Relaxed structures from a DFT study of Ni(dmap)2 adsorbed on Ni-terminated δ-Ni2Si(100) (axes b < a < c) precovered with 5.1 I per nm²

They can include metastable forms and reference structures, such as a clean host or a free molecule. Learned potentials proposed many of the starting structures, and made any amorphous part.

A slab (C10H24I8N2Ni73O2Si36), relaxed in rev-vdW-DF2 with the first 48 atoms held:
155
Lattice="13.1821 0 0 -5.6624 11.904 0 0 0 27.5" pbc="T T F"
Ni -0.02 1.707 6
Ni 10.021 3.691 6
Ni 6.881 5.675 6
Ni 3.74 7.659 6
Ni 0.599 9.643 6
Ni -2.542 11.627 6
Ni 4.464 1.849 6.646
Ni 1.323 3.833 6.646
Ni -1.818 5.817 6.646
Ni 8.223 7.801 6.646
Ni 5.083 9.785 6.646
Ni 1.942 11.769 6.646
Si 8.826 1.8 6.872
Si 5.686 3.784 6.872
Si 2.545 5.768 6.872
Si -0.596 7.752 6.872
Si -3.737 9.736 6.872
Si 6.305 11.72 6.872
Si 2.235 1.8 7.232
Si -0.905 3.784 7.232
Si 9.136 5.768 7.232
Si 5.995 7.752 7.232
Si 2.854 9.736 7.232
Si -0.286 11.72 7.232
Ni 11.055 1.849 7.459
Ni 7.914 3.833 7.459
Ni 4.773 5.817 7.459
Ni 1.632 7.801 7.459
Ni -1.508 9.785 7.459
Ni -4.649 11.769 7.459
Ni 6.571 1.707 8.104
Ni 3.43 3.691 8.104
Ni 0.289 5.675 8.104
Ni -2.851 7.659 8.104
Ni 7.19 9.643 8.104
Ni 4.049 11.627 8.104
Ni 3.47 0.277 8.508
Ni 0.33 2.261 8.508
Ni 10.371 4.245 8.508
Ni 7.23 6.229 8.508
Ni 4.09 8.213 8.508
Ni 0.949 10.197 8.508
Ni 12.169 0.135 9.154
Ni 9.028 2.119 9.154
Ni 5.887 4.103 9.154
Ni 2.747 6.087 9.154
Ni -0.394 8.071 9.154
Ni -3.535 10.055 9.154
Si 7.795 0.181 9.348
Si 4.66 2.164 9.314
Si 1.528 4.146 9.335
Si -1.62 6.133 9.308
Si 8.432 8.112 9.335
Si 5.273 10.096 9.316
Si 1.202 0.163 9.714
Si 11.239 2.148 9.767
Si 8.102 4.128 9.773
Si 4.955 6.109 9.758
Si 1.824 8.091 9.77
Si -1.333 10.092 9.784
Ni 5.555 0.118 9.927
Ni 2.411 2.084 9.916
Ni -0.708 4.08 9.887
Ni 9.33 6.066 9.923
Ni 6.198 8.066 9.886
Ni 3.048 10.043 9.917
Ni 9.994 0.297 10.613
Ni 6.933 2.237 10.575
Ni 3.724 4.172 10.57
Ni 0.636 6.186 10.595
Ni -2.518 8.206 10.57
Ni 7.589 10.185 10.662
Ni 0.014 1.7 11.05
Ni 10.044 3.705 11.029
Ni 6.936 5.747 11.008
Ni 3.799 7.752 11.016
Ni 0.641 9.704 10.984
Ni -2.654 11.625 11.098
Ni 4.405 1.784 11.536
Ni -1.841 5.771 11.532
Ni 1.307 3.795 11.593
Ni 8.213 7.806 11.593
Ni 5.112 9.782 11.572
Ni 1.929 11.744 11.613
Si 6.283 11.726 11.791
Si 5.648 3.728 11.957
Si 2.525 5.718 11.989
Si -0.617 7.699 11.964
Si 8.754 1.732 12.146
Si -3.762 9.672 12.104
Si 2.185 1.709 12.22
Si -0.936 3.763 12.175
Ni 4.756 5.779 12.154
Si 5.987 7.724 12.2
Ni 7.885 3.807 12.328
Si 9.096 5.775 12.273
Ni 1.617 7.764 12.269
Ni -1.511 9.742 12.306
Si 2.864 9.745 12.265
Si -0.261 11.687 12.263
Ni 11.022 1.843 12.427
Ni -4.721 11.748 12.684
Ni 6.483 1.714 12.949
Ni -2.827 7.594 12.944
Ni 3.43 3.573 13.032
Ni 0.188 5.639 13.05
Ni 4.022 11.617 13.031
Ni 7.197 9.556 13.167
Ni 6.226 11.841 14.014
O 7.898 11.005 14.473
I 2.255 8.455 14.617
I -0.873 10.516 14.645
I 8.284 4.601 14.713
I 4.979 2.485 14.839
I 11.674 2.457 14.835
I 1.793 4.542 14.768
I -1.521 6.553 14.848
I 6.071 7.894 14.821
O 4.552 11.222 14.821
H 8.177 1.106 15.084
H 2.577 0.305 15.537
H -3.317 9.542 15.606
H 1.919 11.393 15.553
H 1.081 1.246 15.667
C 8.233 0.323 15.856
C -4.876 11.032 15.875
C 4.01 11.773 16.034
C 1.63 0.394 16.1
H 8.322 8.889 16.207
H 10.267 0.76 16.306
C -4.176 9.745 16.261
H 7.369 11.113 16.457
H 3.906 9.749 16.745
H 7.848 0.75 16.796
C 4.16 10.738 17.157
H -3.819 9.829 17.299
N 1.868 0.628 17.525
H 3.963 1.076 17.56
H 2.033 2.766 17.577
H -2.127 11.248 17.633
H 0.375 2.101 17.684
N 5.508 10.675 17.712
H 5.539 8.574 17.783
C 3.226 0.345 17.962
H 11.326 0.856 18.021
C 1.419 1.932 17.986
H 3.414 10.966 17.956
C 5.736 9.434 18.438
C 5.809 11.818 18.567
H 6.783 9.387 18.772
H 6.862 11.771 18.883
H 3.276 0.378 19.061
H 1.473 1.977 19.084
H 5.084 9.343 19.337
H 5.162 11.841 19.473

A slab (C10H24I8N2Ni73O2Si36, net moment 0.4 μB), relaxed in rev-vdW-DF2 with the first 48 atoms held:
155
Lattice="13.1821 0 0 -5.6624 11.904 0 0 0 27.5" pbc="T T F"
Ni -0.02 1.707 6
Ni 10.021 3.691 6
Ni 6.881 5.675 6
Ni 3.74 7.659 6
Ni 0.599 9.643 6
Ni -2.542 11.627 6
Ni 4.464 1.849 6.646
Ni 1.323 3.833 6.646
Ni -1.818 5.817 6.646
Ni 8.223 7.801 6.646
Ni 5.083 9.785 6.646
Ni 1.942 11.769 6.646
Si 8.826 1.8 6.872
Si 5.686 3.784 6.872
Si 2.545 5.768 6.872
Si -0.596 7.752 6.872
Si -3.737 9.736 6.872
Si 6.305 11.72 6.872
Si 2.235 1.8 7.232
Si -0.905 3.784 7.232
Si 9.136 5.768 7.232
Si 5.995 7.752 7.232
Si 2.854 9.736 7.232
Si -0.286 11.72 7.232
Ni 11.055 1.849 7.459
Ni 7.914 3.833 7.459
Ni 4.773 5.817 7.459
Ni 1.632 7.801 7.459
Ni -1.508 9.785 7.459
Ni -4.649 11.769 7.459
Ni 6.571 1.707 8.104
Ni 3.43 3.691 8.104
Ni 0.289 5.675 8.104
Ni -2.851 7.659 8.104
Ni 7.19 9.643 8.104
Ni 4.049 11.627 8.104
Ni 3.47 0.277 8.508
Ni 0.33 2.261 8.508
Ni 10.371 4.245 8.508
Ni 7.23 6.229 8.508
Ni 4.09 8.213 8.508
Ni 0.949 10.197 8.508
Ni 12.169 0.135 9.154
Ni 9.028 2.119 9.154
Ni 5.887 4.103 9.154
Ni 2.747 6.087 9.154
Ni -0.394 8.071 9.154
Ni -3.535 10.055 9.154
Si 7.807 0.181 9.338
Si 4.664 2.167 9.34
Si 1.523 4.154 9.316
Si -1.617 6.135 9.282
Si 8.421 8.117 9.289
Si 5.282 10.099 9.328
Si 1.198 0.155 9.763
Si 11.249 2.147 9.766
Si 8.107 4.132 9.767
Si 4.952 6.1 9.778
Si 1.813 8.1 9.772
Si -1.325 10.081 9.773
Ni 5.57 0.121 9.911
Ni 2.424 2.108 9.896
Ni -0.716 4.093 9.896
Ni 9.326 6.066 9.879
Ni 6.18 8.034 9.893
Ni 3.046 10.035 9.911
Ni 7.496 10.131 10.537
Ni 10.079 0.259 10.573
Ni 6.921 2.253 10.57
Ni 3.758 4.234 10.619
Ni 0.636 6.221 10.586
Ni -2.516 8.2 10.613
Ni -0.014 1.745 11.046
Ni 3.746 7.663 11.019
Ni 0.63 9.714 11.003
Ni -2.482 11.7 11.019
Ni 10.017 3.655 11.092
Ni 6.863 5.639 11.085
Ni -1.868 5.797 11.488
Ni 8.214 7.723 11.498
Ni 4.436 1.853 11.596
Ni 1.315 3.813 11.552
Ni 5.056 9.739 11.576
Ni 1.931 11.749 11.596
Si -0.641 7.703 12.007
Si -3.774 9.664 11.991
Si 8.803 1.723 12.066
Si 5.645 3.719 12.069
Si 2.463 5.715 12.088
Si 6.271 11.61 12.094
Si 2.209 1.778 12.223
Si -0.918 3.735 12.185
Si 9.094 5.681 12.164
Si 5.94 7.712 12.186
Ni -4.665 11.721 12.175
Ni 1.598 7.793 12.338
Ni -1.539 9.749 12.325
Si 2.86 9.757 12.254
Si -0.283 11.741 12.267
Ni 11.067 1.815 12.447
Ni 4.733 5.788 12.424
Ni 7.905 3.791 12.476
Ni 0.171 5.622 12.946
Ni 7.206 9.524 12.921
Ni 6.565 1.704 12.986
Ni 4.062 11.621 12.998
Ni 3.37 3.704 13.113
Ni -2.938 7.503 13.068
I 2.246 8.703 14.666
I -1.164 10.695 14.666
I -1.444 6.148 14.823
I 8.425 8.363 14.811
I 10.879 0.966 14.899
I 2.208 2.19 14.88
I 7.492 3.049 14.917
I 4.381 5.417 14.889
H 5.081 8.944 16.093
H 1.628 6.085 16.605
H 6.117 7.1 16.887
C 5.295 9.474 17.029
H 6.304 9.919 16.972
H 0.649 8.065 17.137
H 0.684 10.576 17.109
H 4.545 10.258 17.182
H 6.222 4.663 17.367
C 1.513 5.76 17.646
H 0.499 5.347 17.79
H 2.27 4.999 17.872
C 6.17 7.375 17.951
H 7.205 7.689 18.182
C 0.741 8.014 18.233
N 5.229 8.521 18.163
C 0.615 10.549 18.206
O 2.69 9.341 18.339
C 6.365 4.898 18.431
Ni 3.474 7.714 18.351
N 1.714 6.917 18.55
H -0.448 10.552 18.495
H 7.446 4.954 18.638
O 4.278 6.105 18.553
H 1.087 11.458 18.603
H -0.25 7.77 18.658
C 1.333 9.319 18.742
C 5.671 6.206 18.783
H 5.94 4.078 19.027
H 6.542 9.7 19.348
C 5.538 9.244 19.42
H 4.782 10.024 19.566
H 5.854 6.417 19.862
H 1.276 9.337 19.855
C 1.576 6.469 19.955
H 0.578 6.021 20.107
H 2.356 5.727 20.16
H 5.516 8.548 20.268
H 1.696 7.323 20.633
